Crystal record: LaY3Ge2Mo2O16 (C2)

This crystal was modelled from La2GeMoO8 (I-4; itself a constructed crystal) by replacing 75% of the La by Y in an ordered pattern.

How was it computed?
We optimised the atoms and lattice with plane-wave r2SCAN in VASP, keeping the symmetry. We then ran the hybrid HSE06 (VASP) on the result. For comparison we relaxed it with PBEsol (GPAW).

Computing times, on virtual CPUs of a shared AMD EPYC server
Method | k-points | One run
r2SCAN (VASP) | 3×3×3 | not given
r2SCAN (GPAW) | 3×3×3 | 57 min on 8 CPUs
PBEsol (GPAW) | 3×3×3 | 5.5 min on 8 CPUs
revTPSS (VASP) | 3×3×3 | not given
HSE06 (VASP) | 2×2×2 | not given
One run is the wall time to compute the 24-atom cell from scratch, at fixed geometry with those k-points, plus any analysis of its bands, orbitals and charges, which differs between methods.

What does the calculation predict?
Band gap (eV): r2SCAN gives 2.61, HSE06 gives 3.71, PBEsol gives 2.33
Formation energy (eV/atom): r2SCAN gives −2.941, PBEsol gives −2.729
Volume per atom (Å³): r2SCAN gives 12.34, PBEsol gives 12.12

In r2SCAN the gap is nearly direct in this ordered cell; the valence edge is mainly O p; the conduction edge is mainly Mo d.

What is known of its stability?
At 0 K, the machine-learned potential PET-OMat-S+D3(BJ) finds no imaginary vibration at the zone centre. Its r2SCAN energy of mixing from La2GeMoO8 and Y2GeMoO8 in the I-4 structure is +8 meV/atom.

Where are the atoms?
Monoclinic, C2 (No. 5), with a = 7.299 Å, b = 11.151 Å, c = 7.278 Å, β = 90.1°
O 4c (0.287, 0.4185, 0.055), 4c (0.194, 0.4159, 0.447), 4c (0.049, 0.0838, 0.193), 4c (0.441, 0.0809, 0.290), 4c (0.045, 0.8390, 0.271), 4c (0.047, 0.3316, 0.796), 4c (0.202, 0.6642, 0.043), 4c (0.226, 0.1671, 0.548)
Ge 4c (0.248, 0.7503, 0.243)
Mo 2a (0, 0.9910, 0), 2b (0, 0.5057, 1/2)
Y 4c (0.247, 0.2497, 0.242), 2a (0, 0.5002, 0)
La 2b (0, 0.0012, 1/2)